Relaxed surfaces of ScAsO3 (R3m)

Miller indices refer to the conventional cell with roughly a = 5.7 Å, c = 7.6 Å. A slab's termination, or an adsorbate's site, needn't be the most stable one. Unless it was free, the lattice is the bulk crystal's, which may come from another functional.

A (10-11) slab (8 As, 24 O and 8 Sc atoms), relaxed in r2SCAN with the first 18 atoms held:
40
Lattice="5.7481 0 0 0 6.0671 0 0 0 31.5691" pbc="T T F"
O 0 0.941 12.274
O 2.874 3.974 12.274
Sc 0 0.622 14.274
Sc 2.874 3.655 14.274
O 1.273 2.458 14.595
O 4.475 2.458 14.595
O 1.601 5.491 14.595
O 4.147 5.491 14.595
As 0 2.934 15.785
As 2.874 5.967 15.785
O 0 1.251 16.441
O 2.874 4.285 16.441
Sc 0 0.932 18.441
Sc 2.874 3.966 18.441
O 1.273 2.768 18.762
O 4.475 2.768 18.762
O 1.601 5.802 18.762
O 4.147 5.802 18.762
O 2.294 2.925 8.208
O 0.35 0.94 8.275
As 0.602 2.629 8.309
Sc 5.716 0.308 10.13
Sc 2.863 3.401 10.051
O 1.072 2.349 10.415
O 4.124 5.146 10.373
O 4.338 2.111 10.521
O 1.583 5.215 10.463
As 2.877 5.645 11.63
As 5.566 2.644 11.721
As 2.874 0.201 19.972
As 0 3.222 19.966
O 0 1.526 20.557
O 2.874 4.576 20.598
Sc 0.002 1.297 22.567
Sc 2.871 4.351 22.609
O 1.61 0.009 22.943
O 4.136 0.013 22.941
O 1.608 2.636 22.944
O 4.141 2.636 22.95
As 2.878 1.339 23.635

A (11-20) slab (5 As, 15 O and 5 Sc atoms), relaxed in r2SCAN:
25
Lattice="4.1788 0 0 0.4509 6.0503 0 0 0 28.9429" pbc="T T F"
O 0.325 1.533 7.401
As 1.559 2.142 8.428
O 2.151 0.437 8.752
Sc 4.086 0.178 8.914
O 0.44 1.883 9.945
O 0.727 4.846 10.347
Sc 0.285 3.039 11.581
O 2.492 3.503 11.604
As 1.966 5.222 11.617
O 0.743 4.845 12.883
O 0.514 1.825 13.194
Sc 0.054 0.025 14.471
O 2.263 0.489 14.471
As 1.731 2.216 14.471
O 0.514 1.825 15.749
O 0.743 4.845 16.059
O 2.492 3.503 17.338
As 1.966 5.222 17.326
Sc 0.285 3.039 17.362
O 0.727 4.846 18.595
O 0.44 1.883 18.998
Sc 4.086 0.178 20.029
O 2.151 0.437 20.191
As 1.559 2.142 20.514
O 0.325 1.533 21.542

A (10-11) slab (4 As, 12 O and 4 Sc atoms), relaxed in r2SCAN with the first 10 atoms held:
20
Lattice="4.1788 0 0 -0.2254 4.1727 0 0 0 29.5697" pbc="T T F"
Sc 3.953 0.214 11.617
O 1.744 0.552 11.939
O 3.496 2.401 11.939
As 2.274 1.804 13.128
O 3.496 0.647 13.785
Sc 3.728 0.427 15.785
O 1.519 0.766 16.106
O 3.27 2.615 16.106
As 2.049 2.018 17.296
O 3.27 0.861 17.952
Sc -0.215 4.163 7.555
O 1.964 0.35 7.713
O 3.71 2.193 7.713
As 2.483 1.607 8.925
O 3.71 0.445 9.551
Sc 3.518 0.626 20.019
O 1.289 1.003 20.235
O 3.022 2.831 20.235
As 1.896 2.163 21.501
O 3.086 1.036 22.05

A (12-32) slab (7 As, 21 O and 7 Sc atoms), relaxed in r2SCAN with the first 15 atoms held:
35
Lattice="6.0671 0 0 0.3105 7.0998 0 0 0 25.7691" pbc="T T F"
O 5.491 6.377 10.824
As 5.657 1.006 11.039
O 2.458 6.112 11.016
Sc 0.622 4.892 11.503
O 3.974 1.392 11.571
O 2.458 4.05 12.511
O 5.491 3.785 12.703
As 2.934 5.779 12.726
Sc 3.655 2.565 13.19
O 1.251 6.165 13.258
O 5.491 1.723 14.198
O 2.458 1.458 14.39
As 5.967 3.452 14.413
Sc 0.622 0.238 14.877
O 4.285 3.838 14.945
As 3.644 4.684 6.949
O 5.002 3.647 7.386
O 2.32 3.613 7.711
O 3.719 5.844 8.228
Sc 0.279 2.639 8.312
O 2.151 1.535 9.126
O 5.204 1.349 9.305
As 2.709 3.18 9.47
Sc 3.693 7.078 9.748
O 0.989 3.683 9.897
O 2.766 6.452 15.78
As 2.989 1.024 16.065
O 5.832 6.256 16.067
O 1.281 1.431 16.646
Sc 3.869 4.972 16.667
O 2.651 3.838 17.682
O 5.733 4.278 17.706
Sc 1.08 2.958 17.863
As 6.031 6.117 17.854
O 4.365 6.403 18.159

A (01-11) slab (8 As, 24 O and 8 Sc atoms), relaxed in r2SCAN with the first 15 atoms held:
40
Lattice="5.7481 0 0 -2.8741 9.1006 0 0 0 25.8908" pbc="T T F"
O 0 4.675 11.202
Sc 0 2.437 11.495
As 0 8.69 11.617
O -1.273 7.41 11.659
O 1.273 7.41 11.659
O 0 0.734 12.591
Sc 2.874 7.596 12.884
O 1.273 3.469 13.048
O 4.475 3.469 13.048
As 0 4.749 13.006
O 2.874 5.893 13.98
Sc 2.874 3.655 14.274
As 0 0.808 14.395
O -1.601 8.628 14.437
O 1.601 8.628 14.437
As 0 2.095 7.173
O 1.319 1.116 7.49
O 4.429 1.116 7.49
As 2.874 5.415 7.899
O 2.874 3.612 8.52
Sc 2.874 1.253 8.787
O -1.537 5.9 8.88
O 1.537 5.9 8.88
O 0 8.65 9.817
Sc 0 6.382 9.983
O 1.606 2.28 10.283
O 4.142 2.28 10.283
As 2.874 3.582 10.332
O 2.874 1.945 15.386
As 2.874 5.996 15.742
Sc 0 8.666 15.726
O 1.635 4.673 15.825
O 4.113 4.673 15.825
O 0 7.01 16.727
Sc 0 5.073 16.851
As 2.874 2.135 17.121
O 1.61 0.858 17.331
O 4.138 0.858 17.331
Sc 0 1.645 18.087
O 0 3.485 18.15

A (10-11) slab (16 As, 48 O and 16 Sc atoms), relaxed in r2SCAN with the first 36 atoms held:
80
Lattice="5.7481 0 0 0 12.1341 0 0 0 31.5691" pbc="T T F"
O 0 0.941 12.274
O 2.874 3.974 12.274
O 0 7.008 12.274
O 2.874 10.041 12.274
Sc 0 0.622 14.274
Sc 2.874 3.655 14.274
Sc 0 6.689 14.274
Sc 2.874 9.722 14.274
O 1.273 2.458 14.595
O 4.475 2.458 14.595
O 1.601 5.491 14.595
O 4.147 5.491 14.595
O 1.273 8.525 14.595
O 4.475 8.525 14.595
O 1.601 11.558 14.595
O 4.147 11.558 14.595
As 0 2.934 15.785
As 2.874 5.967 15.785
As 0 9.001 15.785
As 2.874 12.035 15.785
O 0 1.251 16.441
O 2.874 4.285 16.441
O 0 7.318 16.441
O 2.874 10.352 16.441
Sc 0 0.932 18.441
Sc 2.874 3.966 18.441
Sc 0 6.999 18.441
Sc 2.874 10.033 18.441
O 1.273 2.768 18.762
O 4.475 2.768 18.762
O 1.601 5.802 18.762
O 4.147 5.802 18.762
O 1.273 8.835 18.762
O 4.475 8.835 18.762
O 1.601 11.869 18.762
O 4.147 11.869 18.762
O 2.294 2.924 8.209
O 2.299 8.993 8.209
O 0.347 0.942 8.276
As 0.602 2.631 8.313
O 0.352 7.008 8.276
As 0.607 8.697 8.315
Sc 5.714 0.308 10.128
Sc 2.865 3.401 10.052
Sc 5.715 6.375 10.128
Sc 2.868 9.469 10.053
O 1.073 2.349 10.416
O 4.123 5.147 10.373
O 1.079 8.414 10.417
O 4.122 11.214 10.374
O 4.34 2.111 10.521
O 1.581 5.213 10.464
O 4.345 8.181 10.52
O 1.58 11.28 10.463
As 2.876 5.645 11.63
As 2.873 11.713 11.63
As 5.568 2.643 11.722
As 5.573 8.711 11.722
As 2.876 0.199 19.977
As 5.741 3.245 19.956
As 2.872 6.266 19.977
As 0.007 9.312 19.956
O 5.69 1.549 20.569
O 2.829 4.587 20.622
O 0.059 7.615 20.569
O 2.92 10.654 20.623
Sc 5.671 1.465 22.585
Sc 2.449 4.167 22.6
Sc 0.081 7.532 22.585
Sc 3.303 10.235 22.6
O 0.891 3.136 22.779
O 4.861 9.203 22.778
O 1.614 0.373 22.96
O 3.662 2.481 23.009
O 4.138 6.441 22.96
O 2.089 8.548 23.009
O 1.582 6.02 23.246
O 4.17 12.086 23.246
As 2.928 1.075 23.906
As 2.824 7.143 23.906
